Relaxed structures from a DFT study of the aqueous cleavage of the Ge-Ge bond of Ge(SiH3)2(OH)-GeH3 (a cluster model of SiGe) by HF; 3 further explicit waters

They can include metastable forms and fragments. Learned potentials proposed many of the starting structures.

The reactants' complex (1 F, 2 Ge, 17 H, 4 O and 2 Si atoms, singlet), relaxed in B3LYP-D4 in a continuum of water:
26
pbc="F F F"
O -0.882 -0.664 0.927
Ge 0.333 0.751 1.152
Si 1.339 0.204 3.257
Si 1.842 0.664 -0.718
Ge -1.063 2.759 1.19
F -0.05 -2.848 0.556
O -1.03 -0.877 -3.157
O -2.552 -0.062 -1.053
O 0.561 -2.835 -2.082
H -0.421 -1.857 0.733
H 2.369 1.225 3.58
H 0.303 0.195 4.321
H 1.979 -1.134 3.183
H 2.484 -0.673 -0.803
H 1.114 0.94 -1.982
H 2.891 1.699 -0.523
H -0.169 3.996 1.398
H -2.084 2.665 2.341
H -1.817 2.896 -0.147
H 0.378 -2.871 -1.115
H -2.02 -0.318 -1.852
H -0.442 -0.147 -3.405
H -1.543 -0.457 0.202
H -2.589 0.908 -1.074
H 1.498 -2.593 -2.147
H -0.428 -1.568 -2.781

The products' complex (1 F, 2 Ge, 17 H, 4 O and 2 Si atoms, singlet), relaxed in B3LYP-D4 in a continuum of water:
26
pbc="F F F"
O -1.008 -1.735 -0.753
Ge 0.457 -0.979 -1.501
Si -0.367 0.783 -2.916
Si 2.291 -0.898 0.062
Ge 0.755 2.876 0.483
F 0.974 -2.266 -2.686
O -0.298 -2.76 1.654
O -1.004 -0.333 2.727
O -2.629 0.103 0.53
H -2.106 -0.531 -0.019
H -1.254 0.164 -3.932
H -1.127 1.748 -2.087
H 0.781 1.453 -3.572
H 1.846 -0.206 1.294
H 3.41 -0.159 -0.57
H 2.703 -2.291 0.361
H 1.698 3.118 1.675
H 1.532 2.152 -0.634
H 0.238 4.221 -0.055
H -2.417 0.975 0.162
H -0.873 -3.448 2.022
H -0.78 -2.229 0.08
H -1.613 -0.088 1.987
H -0.247 0.264 2.622
H -0.535 -1.932 2.144
H -0.426 1.999 0.922

An intermediate (1 F, 2 Ge, 17 H, 4 O and 2 Si atoms, singlet), relaxed in B3LYP-D4 in a continuum of water:
26
pbc="F F F"
O -0.074 0.238 1.551
Ge 0.078 1.324 0.061
Si 0.218 0.221 -2.072
Si -0.756 3.528 0.519
Ge -3.245 -0.055 0.023
F 1.923 1.514 0.381
O -0.567 -3.204 -0.034
O 1.21 -1.927 1.342
O 3.245 -0.865 0.169
H 2.904 0.057 0.187
H 0.405 -1.233 -1.872
H -1.013 0.494 -2.848
H 1.395 0.777 -2.789
H -1.647 3.444 1.701
H 0.367 4.461 0.791
H -1.518 3.981 -0.669
H -2.068 1.077 -0.16
H -2.303 -1.195 -0.627
H -2.723 -0.389 1.517
H 3.383 -1.072 -0.769
H -1.231 -2.502 -0.209
H 0.683 -1.041 1.491
H -1.015 -0.018 1.667
H 0.594 -2.486 0.749
H 2.034 -1.636 0.813
H -0.276 -3.49 -0.915
